Relaxed structures: I41md NbAs(001) on P63/mmc BaNiO3(11-20)

4 cells of NbAs(001) on 1 of BaNiO3(11-20), with [1-10] along [0001]; the film is strained by −0.4% and −2.5% in the plane and +1.7% along its normal. The learned potential PET-MAD placed the film on the substrate, for up to three pairs of terminations. DFT then relaxed up to 6 Å on each side of the interface, with the rest of the substrate held and the rest of the film rigid, and the same atoms of each slab alone.

The interface (16 As, 16 Ba, 16 Nb, 16 Ni and 48 O atoms), relaxed in r2SCAN+rVV10:
112
Lattice="4.7635 0 0 0 9.7264 0 0 0 48" pbc="T T F"
O 3.559 0.714 7.062
O 1.175 9.013 7.061
Ni 2.368 0.001 8.237
Ni 4.75 0.001 8.237
O 1.179 1.463 8.277
Ba 3.561 2.979 8.306
Ba 1.193 6.75 8.302
O 3.559 8.264 8.276
O 3.561 0.742 9.535
O 1.179 8.983 9.537
O 1.192 4.148 9.636
O 3.573 5.578 9.638
O 3.572 3.42 10.93
Ni 0.001 4.863 10.911
Ni 2.382 4.864 10.912
O 1.192 6.306 10.933
Ba 1.184 1.584 11.052
Ba 3.575 8.141 11.052
O 1.192 4.156 12.164
O 3.574 5.57 12.164
O 3.573 0.721 12.591
O 1.191 9.005 12.591
Ni 0 0 13.84
Ni 2.382 0 13.84
O 1.191 1.442 13.84
Ba 3.573 3.242 13.84
Ba 1.191 6.484 13.84
O 3.573 8.284 13.84
O 3.573 0.721 15.089
O 1.191 9.005 15.089
O 1.191 4.142 15.399
O 3.573 5.584 15.399
Ba 1.191 1.621 16.648
O 3.573 3.421 16.648
Ni 0 4.863 16.648
Ni 2.382 4.863 16.648
O 1.191 6.305 16.648
Ba 3.573 8.105 16.648
O 1.191 4.142 17.897
O 3.573 5.584 17.897
O 3.573 0.721 18.207
O 1.191 9.005 18.207
Ni 0 0 19.456
Ni 2.382 0 19.456
O 1.191 1.442 19.456
Ba 3.573 3.242 19.456
Ba 1.191 6.484 19.456
O 3.573 8.284 19.456
O 3.573 0.721 20.705
O 1.191 9.005 20.705
O 1.191 4.142 21.015
O 3.573 5.584 21.015
Ba 1.191 1.621 22.264
O 3.573 3.421 22.264
Ni 0 4.863 22.264
Ni 2.382 4.863 22.264
O 1.191 6.305 22.264
Ba 3.573 8.105 22.264
O 1.191 4.142 23.512
O 3.573 5.584 23.512
O 3.586 0.73 23.825
O 1.205 8.997 23.825
Ba 3.574 3.26 25.005
Ba 1.199 6.467 25.005
Ni 0.013 0.001 25.069
Ni 2.396 0 25.069
O 1.204 1.451 25.087
O 3.587 8.276 25.087
O 3.587 0.758 26.339
O 1.205 8.969 26.339
O 1.238 4.199 26.734
O 3.616 5.529 26.734
Ba 1.211 1.538 27.797
Ba 3.608 8.189 27.797
Ni 0.043 4.862 27.945
Ni 2.425 4.867 27.949
O 3.604 1.096 29.19
O 1.225 4.074 29.218
O 3.626 5.654 29.218
O 1.222 8.632 29.189
Nb 3.604 1.368 30.983
Nb 1.231 8.359 30.983
Nb 1.244 3.563 31.062
Nb 3.594 6.164 31.062
As 1.208 1.125 31.998
As 3.635 3.739 32.046
As 1.203 5.989 32.046
As 3.628 8.602 31.998
Nb 2.418 0 34.031
Nb 0.047 2.43 34.027
Nb 2.418 4.863 34.046
Nb 0.026 7.297 34.027
As 0.037 0 35.027
As 2.429 2.427 35.018
As 0.037 4.864 35.04
As 2.408 7.3 35.018
Nb 1.228 1.216 37.007
Nb 3.61 3.648 37.007
Nb 1.228 6.079 37.007
Nb 3.61 8.511 37.007
As 3.609 1.214 38.007
As 1.227 3.646 38.007
As 3.609 6.078 38.007
As 1.227 8.509 38.007
Nb 2.418 2.429 40.007
Nb 0.036 4.86 40.007
Nb 2.418 7.292 40.007
Nb 0.036 9.723 40.007
As 0.034 2.428 40.969
As 2.416 4.86 40.969
As 0.034 7.291 40.969
As 2.416 9.723 40.969

The slab of P63/mmc BaNiO3(11-20) alone (16 Ba, 16 Ni and 48 O atoms), relaxed in r2SCAN+rVV10:
80
Lattice="4.7635 0 0 0 9.7264 0 0 0 35.84" pbc="T T F"
O 3.559 0.714 6.931
O 1.175 9.013 6.931
Ni 2.368 0.001 8.106
Ni 4.75 0.001 8.107
O 1.179 1.463 8.146
O 3.559 8.264 8.145
Ba 3.561 2.979 8.176
Ba 1.193 6.75 8.171
O 3.561 0.742 9.404
O 1.179 8.983 9.406
O 1.192 4.148 9.505
O 3.573 5.578 9.507
O 3.572 3.42 10.8
Ni 0.001 4.863 10.78
Ni 2.382 4.864 10.781
O 1.192 6.306 10.802
Ba 1.184 1.584 10.921
Ba 3.575 8.141 10.921
O 1.192 4.156 12.033
O 3.574 5.57 12.034
O 3.573 0.721 12.461
O 1.191 9.005 12.461
Ni 0 0 13.709
Ni 2.382 0 13.709
O 1.191 1.442 13.709
Ba 3.573 3.242 13.709
Ba 1.191 6.484 13.709
O 3.573 8.284 13.709
O 3.573 0.721 14.958
O 1.191 9.005 14.958
O 1.191 4.142 15.268
O 3.573 5.584 15.268
Ba 1.191 1.621 16.517
O 3.573 3.421 16.517
Ni 0 4.863 16.517
Ni 2.382 4.863 16.517
O 1.191 6.305 16.517
Ba 3.573 8.105 16.517
O 1.191 4.142 17.766
O 3.573 5.584 17.766
O 3.573 0.721 18.076
O 1.191 9.005 18.076
Ni 0 0 19.325
Ni 2.382 0 19.325
O 1.191 1.442 19.325
Ba 3.573 3.242 19.325
Ba 1.191 6.484 19.325
O 3.573 8.284 19.325
O 3.573 0.721 20.574
O 1.191 9.005 20.574
O 1.191 4.142 20.884
O 3.573 5.584 20.884
Ba 1.191 1.621 22.133
O 3.573 3.421 22.133
Ni 0 4.863 22.133
Ni 2.382 4.863 22.133
O 1.191 6.305 22.133
Ba 3.573 8.105 22.133
O 1.191 4.142 23.382
O 3.573 5.584 23.382
O 3.659 0.707 23.769
O 1.277 9.02 23.77
Ba 3.582 3.284 24.945
Ba 1.199 6.442 24.945
Ni 0.084 -0.001 25.019
Ni 2.466 0.001 25.019
O 1.276 1.435 25.001
O 3.657 8.291 25
O 3.658 0.708 26.283
O 1.276 9.019 26.283
O 1.181 4.118 26.409
O 3.563 5.609 26.409
Ba 1.199 1.892 27.658
O 3.563 3.405 27.68
Ni 2.373 4.864 27.711
Ni 4.754 4.862 27.711
O 1.181 6.321 27.68
Ba 3.58 7.834 27.658
O 1.182 4.159 28.884
O 3.564 5.568 28.884

The strained slab of I41md NbAs(001) alone (16 As and 16 Nb atoms), relaxed in r2SCAN+rVV10:
32
Lattice="4.7635 0 0 0 9.7264 0 0 0 23.04" pbc="T T F"
Nb 3.579 1.258 6.591
Nb 1.264 3.611 6.591
Nb 3.579 6.122 6.591
Nb 1.265 8.475 6.591
As 1.204 1.189 7.447
As 3.64 3.681 7.447
As 1.204 6.052 7.447
As 3.64 8.544 7.447
Nb 2.422 0.003 9.427
Nb 0.04 2.435 9.427
Nb 2.422 4.867 9.427
Nb 0.04 7.298 9.427
As 0.04 0.003 10.429
As 2.422 2.435 10.425
As 0.04 4.867 10.429
As 2.422 7.298 10.425
Nb 1.231 1.219 12.392
Nb 3.613 3.651 12.392
Nb 1.231 6.083 12.392
Nb 3.613 8.514 12.392
As 3.612 1.218 13.392
As 1.23 3.649 13.392
As 3.612 6.081 13.392
As 1.23 8.512 13.392
Nb 0.039 0 15.392
Nb 2.421 2.432 15.392
Nb 0.039 4.863 15.392
Nb 2.421 7.295 15.392
As 2.419 0 16.354
As 0.037 2.431 16.354
As 2.419 4.863 16.354
As 0.037 7.295 16.354
